Relaxed structures from a DFT study of the reaction Pt(MeCp)Me3 → C9H15Pt* + H* (dissociative adsorption) on bare Ir(111)

They can include metastable forms and reference structures, such as a clean host or a free molecule. Learned potentials proposed many of the starting structures, and made any amorphous part.

A slab (C9H16Ir64Pt), relaxed in r2SCAN+rVV10 with the first 32 atoms held:
90
Lattice="10.8437 0 0 -5.4218 9.3909 0 0 0 27.5" pbc="T T F"
Ir 0 1.565 6
Ir 2.711 1.565 6
Ir 5.422 1.565 6
Ir 8.133 1.565 6
Ir -1.355 3.913 6
Ir 1.355 3.913 6
Ir 4.066 3.913 6
Ir 6.777 3.913 6
Ir -2.711 6.261 6
Ir 0 6.261 6
Ir 2.711 6.261 6
Ir 5.422 6.261 6
Ir -4.066 8.608 6
Ir -1.355 8.608 6
Ir 1.355 8.608 6
Ir 4.066 8.608 6
Ir 1.355 0.783 8.213
Ir 4.066 0.783 8.213
Ir 6.777 0.783 8.213
Ir 9.488 0.783 8.213
Ir 0 3.13 8.213
Ir 2.711 3.13 8.213
Ir 5.422 3.13 8.213
Ir 8.133 3.13 8.213
Ir -1.356 5.478 8.213
Ir 1.355 5.478 8.213
Ir 4.066 5.478 8.213
Ir 6.777 5.478 8.213
Ir -2.711 7.826 8.213
Ir 0 7.826 8.213
Ir 2.711 7.826 8.213
Ir 5.422 7.826 8.213
Ir 2.708 -0.001 10.375
Ir 10.838 0 10.387
Ir -1.356 2.349 10.386
Ir 6.773 2.35 10.386
Ir 1.354 2.359 10.41
Ir 4.063 2.358 10.408
Ir 0.004 4.696 10.393
Ir 2.709 4.692 10.422
Ir 5.413 4.696 10.394
Ir 8.131 4.696 10.384
Ir -1.351 7.042 10.382
Ir 1.37 7.034 10.409
Ir 4.046 7.035 10.41
Ir 6.765 7.043 10.382
Ir 0.001 9.39 10.386
Ir 2.708 9.385 10.388
Ir 2.711 1.539 12.55
Ir -0.04 6.281 12.542
Ir 5.462 6.28 12.543
Ir -0.015 1.556 12.568
Ir 5.436 1.556 12.566
Ir 8.132 1.567 12.57
Ir -1.372 3.91 12.563
Ir 1.325 3.9 12.628
Ir 4.099 3.9 12.627
Ir 6.795 3.909 12.563
Ir -2.711 6.264 12.563
Ir -4.062 8.61 12.563
Ir -1.359 8.611 12.563
Ir 1.354 8.633 12.562
Ir 4.068 8.634 12.563
Ir 2.712 6.264 12.745
H 2.688 1.568 14.696
C 1.969 5.823 14.763
C 3.438 5.833 14.769
C 1.537 4.402 14.904
C 3.886 4.42 14.919
H 1.335 6.652 15.053
H 4.059 6.671 15.063
H 0.542 4.141 15.246
C 2.718 3.634 15.267
H 4.886 4.167 15.252
C 2.727 2.2 15.618
H 3.643 1.913 16.135
H 1.851 1.919 16.203
Pt 2.697 5.125 17.006
H 0.356 5.876 17.742
H 4.064 7.237 17.666
H 1.449 7.293 17.75
H 5.03 5.746 17.886
C 1.336 6.248 18.044
C 4.064 6.221 18.062
H 3.54 3.114 18.393
H 1.756 3.19 18.437
C 2.677 3.769 18.521
H 1.458 6.151 19.121
H 3.845 6.24 19.128
H 2.721 4.254 19.495

A slab (C9H16Ir64Pt), relaxed in r2SCAN+rVV10 with the first 32 atoms held:
90
Lattice="10.8437 0 0 -5.4218 9.3909 0 0 0 27.5" pbc="T T F"
Ir 0 1.565 6
Ir 2.711 1.565 6
Ir 5.422 1.565 6
Ir 8.133 1.565 6
Ir -1.355 3.913 6
Ir 1.355 3.913 6
Ir 4.066 3.913 6
Ir 6.777 3.913 6
Ir -2.711 6.261 6
Ir 0 6.261 6
Ir 2.711 6.261 6
Ir 5.422 6.261 6
Ir -4.066 8.608 6
Ir -1.355 8.608 6
Ir 1.355 8.608 6
Ir 4.066 8.608 6
Ir 1.355 0.783 8.213
Ir 4.066 0.783 8.213
Ir 6.777 0.783 8.213
Ir 9.488 0.783 8.213
Ir 0 3.13 8.213
Ir 2.711 3.13 8.213
Ir 5.422 3.13 8.213
Ir 8.133 3.13 8.213
Ir -1.356 5.478 8.213
Ir 1.355 5.478 8.213
Ir 4.066 5.478 8.213
Ir 6.777 5.478 8.213
Ir -2.711 7.826 8.213
Ir 0 7.826 8.213
Ir 2.711 7.826 8.213
Ir 5.422 7.826 8.213
Ir -0.006 0.01 10.399
Ir 2.705 0.003 10.386
Ir 5.416 0.004 10.388
Ir 8.133 0.006 10.386
Ir -1.353 2.355 10.406
Ir 1.335 2.36 10.432
Ir 4.061 2.352 10.386
Ir 6.778 2.354 10.383
Ir -2.691 4.684 10.425
Ir -0.005 4.69 10.406
Ir 2.699 4.695 10.4
Ir 5.422 4.698 10.383
Ir -1.361 7.039 10.382
Ir 1.351 7.04 10.385
Ir 4.067 7.043 10.38
Ir 6.775 7.042 10.383
Ir 8.094 1.538 12.543
Ir 0.004 6.308 12.543
Ir 0.002 1.53 12.628
Ir 2.74 1.548 12.558
Ir 5.42 1.566 12.566
Ir 1.386 3.929 12.628
Ir 4.079 3.918 12.563
Ir 6.753 3.917 12.562
Ir -2.727 6.28 12.562
Ir 2.721 6.275 12.562
Ir 5.421 6.261 12.567
Ir -4.065 8.595 12.563
Ir -1.358 8.61 12.566
Ir 1.356 8.608 12.564
Ir 4.059 8.593 12.562
Ir -1.371 3.922 12.747
H 2.706 1.588 14.693
C -1.352 3.065 14.762
C -0.617 4.335 14.761
C -0.346 1.972 14.895
C 0.833 4.006 14.891
H 8.457 2.941 15.06
H -1.024 5.294 15.058
H 10.217 0.985 15.244
H 1.548 4.742 15.241
C 0.91 2.602 15.272
C 2.151 1.884 15.619
H 1.95 0.954 16.152
H 2.841 2.51 16.185
Pt -0.371 3.351 17.003
H 7.957 3.312 17.688
H -1.605 5.536 17.726
H 8.699 1.688 17.819
H 0.174 5.74 17.753
C 8.819 2.748 18.047
C -0.658 5.093 18.038
H 0.91 1.594 18.402
H 1.775 3.156 18.431
C 0.8 2.673 18.521
H 8.933 2.89 19.121
H -0.658 4.937 19.116
H 0.365 2.897 19.494

A slab (C9H16Ir64Pt), relaxed in r2SCAN+rVV10 with the first 32 atoms held:
90
Lattice="10.8437 0 0 -5.4218 9.3909 0 0 0 27.5" pbc="T T F"
Ir 0 1.565 6
Ir 2.711 1.565 6
Ir 5.422 1.565 6
Ir 8.133 1.565 6
Ir -1.355 3.913 6
Ir 1.355 3.913 6
Ir 4.066 3.913 6
Ir 6.777 3.913 6
Ir -2.711 6.261 6
Ir 0 6.261 6
Ir 2.711 6.261 6
Ir 5.422 6.261 6
Ir -4.066 8.608 6
Ir -1.355 8.608 6
Ir 1.355 8.608 6
Ir 4.066 8.608 6
Ir 1.355 0.783 8.213
Ir 4.066 0.783 8.213
Ir 6.777 0.783 8.213
Ir 9.488 0.783 8.213
Ir 0 3.13 8.213
Ir 2.711 3.13 8.213
Ir 5.422 3.13 8.213
Ir 8.133 3.13 8.213
Ir -1.356 5.478 8.213
Ir 1.355 5.478 8.213
Ir 4.066 5.478 8.213
Ir 6.777 5.478 8.213
Ir -2.711 7.826 8.213
Ir 0 7.826 8.213
Ir 2.711 7.826 8.213
Ir 5.422 7.826 8.213
Ir 2.709 0 10.388
Ir 5.42 0.005 10.4
Ir 8.13 0.002 10.393
Ir 10.841 0.001 10.391
Ir -1.358 2.35 10.389
Ir 4.063 2.349 10.406
Ir 6.772 2.348 10.398
Ir 1.352 2.35 10.388
Ir -2.713 4.698 10.387
Ir -0.004 4.698 10.387
Ir 2.711 4.696 10.401
Ir 5.417 4.694 10.4
Ir -1.358 7.044 10.388
Ir 1.353 7.044 10.387
Ir 4.064 7.043 10.393
Ir 6.775 7.044 10.388
Ir -0.001 1.564 12.568
Ir 2.698 1.556 12.561
Ir 5.432 1.555 12.592
Ir 8.144 1.564 12.568
Ir -1.355 3.913 12.568
Ir 1.344 3.911 12.566
Ir 4.065 3.924 12.596
Ir 6.793 3.92 12.562
Ir -2.709 6.261 12.569
Ir 0 6.261 12.57
Ir 2.707 6.269 12.566
Ir 5.427 6.271 12.567
Ir -4.067 8.607 12.569
Ir -1.362 8.599 12.567
Ir 1.361 8.601 12.567
Ir 4.067 8.608 12.571
H 3.886 3.619 14.537
H 5.11 1.456 14.615
H 1.801 0.886 15.239
H 1.079 3.667 15.331
H 6.39 2.393 15.483
H 5.158 4.487 15.497
C 5.583 1.673 15.613
C 4.165 4.044 15.551
H 3.415 4.798 15.798
H 5.976 0.725 15.986
C 2.094 1.171 16.242
H -0.233 3.085 16.335
C 0.806 3.425 16.364
Pt 4.03 2.388 16.742
C 1.685 2.362 16.922
H -2.058 8.846 16.901
H 0.853 4.338 16.957
C 2.903 0.403 17.134
H 6.272 3.737 17.274
C 5.507 3.272 17.893
C 2.266 2.334 18.219
C 3.019 1.114 18.352
H 5.97 2.504 18.514
H 5.046 4.031 18.525
H 2.135 3.088 18.981
H 3.56 0.794 19.229

A slab (C9H16Ir64Pt), relaxed in r2SCAN+rVV10 with the first 32 atoms held:
90
Lattice="10.8437 0 0 -5.4218 9.3909 0 0 0 27.5" pbc="T T F"
Ir 0 1.565 6
Ir 2.711 1.565 6
Ir 5.422 1.565 6
Ir 8.133 1.565 6
Ir -1.356 3.913 6
Ir 1.356 3.913 6
Ir 4.066 3.913 6
Ir 6.777 3.913 6
Ir -2.711 6.261 6
Ir 0 6.261 6
Ir 2.711 6.261 6
Ir 5.422 6.261 6
Ir -4.066 8.608 6
Ir -1.356 8.608 6
Ir 1.356 8.608 6
Ir 4.066 8.608 6
Ir 1.356 0.783 8.214
Ir 4.066 0.783 8.214
Ir 6.777 0.783 8.214
Ir 9.488 0.783 8.214
Ir 0 3.13 8.214
Ir 2.711 3.13 8.214
Ir 5.422 3.13 8.214
Ir 8.133 3.13 8.214
Ir -1.356 5.478 8.214
Ir 1.356 5.478 8.214
Ir 4.066 5.478 8.214
Ir 6.777 5.478 8.214
Ir -2.711 7.826 8.214
Ir 0 7.826 8.214
Ir 2.711 7.826 8.214
Ir 5.422 7.826 8.214
Ir 2.707 0.001 10.392
Ir 5.422 0.003 10.388
Ir 1.349 2.347 10.395
Ir 6.774 2.349 10.387
Ir 9.485 2.347 10.39
Ir 4.065 2.352 10.387
Ir -0.002 4.697 10.391
Ir 2.709 4.698 10.389
Ir 5.417 4.702 10.391
Ir 8.13 4.697 10.389
Ir -1.357 7.045 10.391
Ir 1.356 7.047 10.391
Ir 6.774 7.045 10.389
Ir 4.062 7.053 10.409
Ir 2.717 9.387 10.412
Ir 5.414 9.385 10.411
Ir 0.005 1.585 12.565
Ir 2.718 1.568 12.567
Ir 5.42 1.567 12.57
Ir 8.117 1.584 12.557
Ir -1.356 3.917 12.57
Ir 1.358 3.917 12.57
Ir 4.066 3.912 12.571
Ir 6.778 3.913 12.569
Ir 5.433 6.241 12.559
Ir -2.703 6.256 12.567
Ir 0 6.26 12.572
Ir 2.698 6.25 12.566
Ir -4.038 8.607 12.566
Ir -1.35 8.609 12.57
Ir 1.338 8.605 12.565
Ir 4.069 8.618 12.66
H 3.105 8.417 15.046
C 4.143 8.733 14.95
H 5.236 6.768 15.179
H 9.404 1.567 15.35
H 2.075 1.977 15.267
C 5.258 7.847 15.271
C 10.014 0.675 15.372
C -4.483 8.622 15.672
C 0.523 0.617 15.755
H -3.486 8.256 15.869
C 1.41 1.753 16.112
H 0.836 2.655 16.324
H 2.04 1.511 16.97
Pt 4.685 8.776 17.332
H 7.637 0.053 17.699
H 3.386 6.592 17.881
H 5.125 6.345 18.189
C 8.513 0.203 18.333
C 4.284 7.025 18.327
H 8.684 1.271 18.475
H 0.563 1.003 18.879
H -4.147 8.75 18.962
C -5.071 9.328 18.972
H 2.927 9.118 19.299
H 4.115 7.183 19.391
H 5.224 9.138 19.892

A slab (C9H16Ir64Pt), relaxed in r2SCAN+rVV10 with the first 32 atoms held:
90
Lattice="10.8437 0 0 -5.4218 9.3909 0 0 0 27.5" pbc="T T F"
Ir 0 1.565 6
Ir 2.711 1.565 6
Ir 5.422 1.565 6
Ir 8.133 1.565 6
Ir -1.355 3.913 6
Ir 1.355 3.913 6
Ir 4.066 3.913 6
Ir 6.777 3.913 6
Ir -2.711 6.261 6
Ir 0 6.261 6
Ir 2.711 6.261 6
Ir 5.422 6.261 6
Ir -4.066 8.608 6
Ir -1.355 8.608 6
Ir 1.355 8.608 6
Ir 4.066 8.608 6
Ir 1.355 0.783 8.213
Ir 4.066 0.783 8.213
Ir 6.777 0.783 8.213
Ir 9.488 0.783 8.213
Ir 0 3.13 8.213
Ir 2.711 3.13 8.213
Ir 5.422 3.13 8.213
Ir 8.133 3.13 8.213
Ir -1.356 5.478 8.213
Ir 1.355 5.478 8.213
Ir 4.066 5.478 8.213
Ir 6.777 5.478 8.213
Ir -2.711 7.826 8.213
Ir 0 7.826 8.213
Ir 2.711 7.826 8.213
Ir 5.422 7.826 8.213
Ir -0.004 0.015 10.396
Ir 2.705 0.008 10.378
Ir 5.422 0.008 10.384
Ir 8.129 0.023 10.408
Ir 6.79 2.339 10.407
Ir -1.349 2.35 10.407
Ir 1.352 2.36 10.429
Ir 4.061 2.352 10.391
Ir -2.7 4.688 10.398
Ir 0.005 4.688 10.417
Ir 2.691 4.686 10.406
Ir 5.416 4.69 10.375
Ir -1.357 7.041 10.382
Ir 1.354 7.045 10.384
Ir 4.055 7.048 10.381
Ir 6.772 7.045 10.376
Ir 6.73 3.94 12.536
Ir 4.062 8.56 12.543
Ir 0.007 1.517 12.594
Ir 2.736 1.511 12.59
Ir 5.421 1.542 12.563
Ir 4.092 3.934 12.589
Ir -1.4 3.955 12.6
Ir -2.729 6.288 12.554
Ir -0.008 6.302 12.558
Ir 2.705 6.279 12.564
Ir 5.415 6.261 12.557
Ir -4.056 8.593 12.556
Ir -1.362 8.606 12.567
Ir 1.333 8.601 12.565
Ir 1.326 3.958 12.731
Ir 8.117 1.56 12.775
H 2.858 3.054 13.568
C -0.417 1.633 14.746
C 8.987 1.234 14.782
C 8.179 2.453 14.798
C -0.362 3.105 14.827
C -1.728 3.614 14.789
C 0.859 3.901 14.82
H 8.664 0.267 15.147
H -2.011 4.604 15.128
H 0.37 1.006 15.156
H 7.167 2.531 15.172
H 0.703 4.915 15.186
H 1.68 3.412 15.344
Pt -1.345 2.409 16.897
H 10.272 0.128 17.81
H 0.173 4.274 17.815
H 1.014 2.697 17.886
H 7.142 2.728 17.907
H 8.021 4.288 17.864
H 8.5 0.29 18
C 9.463 0.787 18.132
C 0.08 3.223 18.094
C 8.088 3.229 18.118
H -0.171 3.134 19.15
H 9.599 1.062 19.176
H 8.344 3.112 19.17

A slab (C9H16Ir64Pt), relaxed in r2SCAN+rVV10 with the first 32 atoms held:
90
Lattice="10.8437 0 0 -5.4218 9.3909 0 0 0 27.5" pbc="T T F"
Ir 0 1.565 6
Ir 2.711 1.565 6
Ir 5.422 1.565 6
Ir 8.133 1.565 6
Ir -1.355 3.913 6
Ir 1.355 3.913 6
Ir 4.066 3.913 6
Ir 6.777 3.913 6
Ir -2.711 6.261 6
Ir 0 6.261 6
Ir 2.711 6.261 6
Ir 5.422 6.261 6
Ir -4.066 8.608 6
Ir -1.355 8.608 6
Ir 1.355 8.608 6
Ir 4.066 8.608 6
Ir 1.355 0.783 8.213
Ir 4.066 0.783 8.213
Ir 6.777 0.783 8.213
Ir 9.488 0.783 8.213
Ir 0 3.13 8.213
Ir 2.711 3.13 8.213
Ir 5.422 3.13 8.213
Ir 8.133 3.13 8.213
Ir -1.356 5.478 8.213
Ir 1.355 5.478 8.213
Ir 4.066 5.478 8.213
Ir 6.777 5.478 8.213
Ir -2.711 7.826 8.213
Ir 0 7.826 8.213
Ir 2.711 7.826 8.213
Ir 5.422 7.826 8.213
Ir -0.005 0.015 10.396
Ir 2.708 0.008 10.382
Ir 5.423 0.009 10.387
Ir 8.13 0.024 10.409
Ir 4.066 2.349 10.389
Ir 6.788 2.336 10.414
Ir -1.35 2.352 10.406
Ir 1.355 2.357 10.423
Ir -2.704 4.688 10.396
Ir 0.003 4.69 10.414
Ir 2.694 4.684 10.404
Ir 5.415 4.688 10.38
Ir -1.356 7.043 10.382
Ir 1.354 7.047 10.386
Ir 4.056 7.049 10.38
Ir 6.773 7.044 10.376
Ir 6.745 3.947 12.539
Ir 4.062 8.557 12.544
Ir 0.018 1.515 12.588
Ir 2.719 1.528 12.593
Ir 5.431 1.538 12.595
Ir 4.066 3.944 12.596
Ir -1.391 3.957 12.587
Ir -2.725 6.283 12.556
Ir -0.002 6.3 12.559
Ir 2.708 6.264 12.563
Ir 5.417 6.26 12.558
Ir -4.053 8.587 12.555
Ir -1.36 8.591 12.566
Ir 1.339 8.604 12.566
Ir 1.349 3.932 12.667
Ir 8.131 1.563 12.782
H 4.034 2.378 13.608
C 9.017 1.227 14.796
C -0.372 1.559 14.761
C 8.271 2.483 14.798
C -0.235 3.021 14.815
C -1.581 3.6 14.767
C 1.02 3.762 14.774
H 0.394 0.885 15.13
H -1.809 4.596 15.13
H 8.649 0.279 15.168
H 7.265 2.613 15.177
H 1.854 3.21 15.206
H 0.936 4.764 15.193
Pt -1.248 2.404 16.896
H 10.308 0.077 17.734
H 0.335 4.236 17.759
H 1.129 2.638 17.868
H 7.252 2.824 17.89
H 8.238 4.316 17.976
H 8.569 0.334 18.073
C 9.565 0.776 18.124
C 0.213 3.196 18.067
C 8.226 3.24 18.153
H -0.037 3.144 19.125
H 9.804 1.037 19.153
H 8.448 3.031 19.198

A slab (C9H16Ir64Pt), relaxed in r2SCAN+rVV10 with the first 32 atoms held:
90
Lattice="10.8437 0 0 -5.4218 9.3909 0 0 0 27.5" pbc="T T F"
Ir 0 1.565 6
Ir 2.711 1.565 6
Ir 5.422 1.565 6
Ir 8.133 1.565 6
Ir -1.355 3.913 6
Ir 1.355 3.913 6
Ir 4.066 3.913 6
Ir 6.777 3.913 6
Ir -2.711 6.261 6
Ir 0 6.261 6
Ir 2.711 6.261 6
Ir 5.422 6.261 6
Ir -4.066 8.608 6
Ir -1.355 8.608 6
Ir 1.355 8.608 6
Ir 4.066 8.608 6
Ir 1.355 0.783 8.213
Ir 4.066 0.783 8.213
Ir 6.777 0.783 8.213
Ir 9.488 0.783 8.213
Ir 0 3.13 8.213
Ir 2.711 3.13 8.213
Ir 5.422 3.13 8.213
Ir 8.133 3.13 8.213
Ir -1.356 5.478 8.213
Ir 1.355 5.478 8.213
Ir 4.066 5.478 8.213
Ir 6.777 5.478 8.213
Ir -2.711 7.826 8.213
Ir 0 7.826 8.213
Ir 2.711 7.826 8.213
Ir 5.422 7.826 8.213
Ir -0.001 0.008 10.38
Ir 2.708 0.017 10.403
Ir 5.414 0.006 10.38
Ir 8.132 0.007 10.387
Ir -1.353 2.351 10.39
Ir 1.358 2.351 10.425
Ir 4.053 2.351 10.421
Ir 6.775 2.351 10.387
Ir 0.006 4.684 10.41
Ir 2.708 4.686 10.409
Ir 5.407 4.687 10.409
Ir 8.131 4.695 10.379
Ir -4.068 7.048 10.38
Ir -1.361 7.05 10.377
Ir 1.355 7.042 10.39
Ir 4.06 7.044 10.389
Ir -0.008 1.532 12.589
Ir 5.453 1.548 12.558
Ir 8.107 1.551 12.603
Ir -1.376 3.947 12.596
Ir 1.334 3.942 12.617
Ir 4.104 3.933 12.626
Ir 6.784 3.922 12.558
Ir -2.711 6.265 12.562
Ir -0.023 6.282 12.555
Ir 2.71 6.295 12.562
Ir 5.443 6.282 12.555
Ir -4.075 8.599 12.559
Ir -1.346 8.599 12.558
Ir 1.353 8.615 12.563
Ir 4.068 8.6 12.562
Ir 2.716 1.527 12.653
H -1.341 2.367 13.606
C 2.724 1.694 14.771
C 2.723 3.139 14.865
C 1.545 4.003 14.902
C 3.899 4.005 14.91
H 1.822 1.231 15.169
H 3.628 1.232 15.163
H 0.559 3.639 15.167
H 4.885 3.642 15.174
C 2.017 5.351 15.233
C 3.423 5.352 15.238
H 1.378 6.212 15.362
H 4.059 6.215 15.368
Pt 2.719 4.2 17.106
H 1.857 1.891 17.924
H 3.636 1.943 18.015
H 5.102 4.654 17.966
H 0.359 4.474 18.106
C 2.716 2.488 18.238
H 1.269 6.008 18.268
C 1.309 4.926 18.392
C 4.133 4.935 18.382
H 4.034 6.02 18.409
H 2.656 2.677 19.31
H 4.02 4.521 19.382
H 1.547 4.674 19.424

A slab (C9H16Ir64Pt), relaxed in r2SCAN+rVV10 with the first 32 atoms held:
90
Lattice="10.8437 0 0 -5.4218 9.3909 0 0 0 27.5" pbc="T T F"
Ir 0 1.565 6
Ir 2.711 1.565 6
Ir 5.422 1.565 6
Ir 8.133 1.565 6
Ir -1.356 3.913 6
Ir 1.356 3.913 6
Ir 4.066 3.913 6
Ir 6.777 3.913 6
Ir -2.711 6.261 6
Ir 0 6.261 6
Ir 2.711 6.261 6
Ir 5.422 6.261 6
Ir -4.066 8.608 6
Ir -1.356 8.608 6
Ir 1.356 8.608 6
Ir 4.066 8.608 6
Ir 1.356 0.783 8.214
Ir 4.066 0.783 8.214
Ir 6.777 0.783 8.214
Ir 9.488 0.783 8.214
Ir 0 3.13 8.214
Ir 2.711 3.13 8.214
Ir 5.422 3.13 8.214
Ir 8.133 3.13 8.214
Ir -1.356 5.478 8.214
Ir 1.356 5.478 8.214
Ir 4.066 5.478 8.214
Ir 6.777 5.478 8.214
Ir -2.711 7.826 8.214
Ir 0 7.826 8.214
Ir 2.711 7.826 8.214
Ir 5.422 7.826 8.214
Ir 0.005 0.01 10.385
Ir 2.714 0.011 10.423
Ir 5.41 0.006 10.41
Ir 8.126 -0.001 10.389
Ir 4.056 2.34 10.424
Ir 6.759 2.343 10.41
Ir -1.351 2.352 10.38
Ir 1.366 2.352 10.421
Ir -2.709 4.696 10.384
Ir 0.004 4.69 10.387
Ir 2.702 4.686 10.394
Ir 5.41 4.69 10.39
Ir -4.067 7.048 10.385
Ir 1.352 7.044 10.39
Ir 4.06 7.04 10.391
Ir -1.356 7.056 10.413
Ir -0.021 1.553 12.563
Ir 2.685 1.574 12.646
Ir 5.457 1.586 12.626
Ir 8.158 1.571 12.556
Ir -1.366 3.91 12.562
Ir 1.346 3.931 12.646
Ir 4.08 3.95 12.561
Ir 6.787 3.931 12.564
Ir -2.724 6.243 12.563
Ir 0.002 6.245 12.553
Ir 2.723 6.267 12.564
Ir 5.426 6.261 12.571
Ir -4.098 8.586 12.56
Ir -1.359 8.565 12.626
Ir 1.387 8.593 12.564
Ir 4.075 8.606 12.566
H 1.308 3.977 14.233
C 2.829 1.485 14.763
C 4.078 0.761 14.858
C 5.414 1.351 14.909
C -1.181 8.7 14.907
C 6.347 0.268 15.233
H 1.975 0.94 15.161
H 5.59 2.388 15.175
H 2.885 2.499 15.153
H -1.989 8.027 15.173
C 0.224 8.44 15.233
H 7.412 0.39 15.364
H 0.655 7.457 15.365
Pt 4.992 0.234 17.105
H 3.316 2.075 17.835
H -1.215 7.329 17.965
H 2.598 0.466 18.107
H 7.295 0.718 18.188
C 3.497 1.074 18.234
H 6.276 2.191 18.202
C 6.303 1.118 18.397
H 0.493 7.591 18.43
C -0.5 8.037 18.387
H 3.743 1.141 19.294
H 6.03 0.922 19.432
H -0.82 8.343 19.381
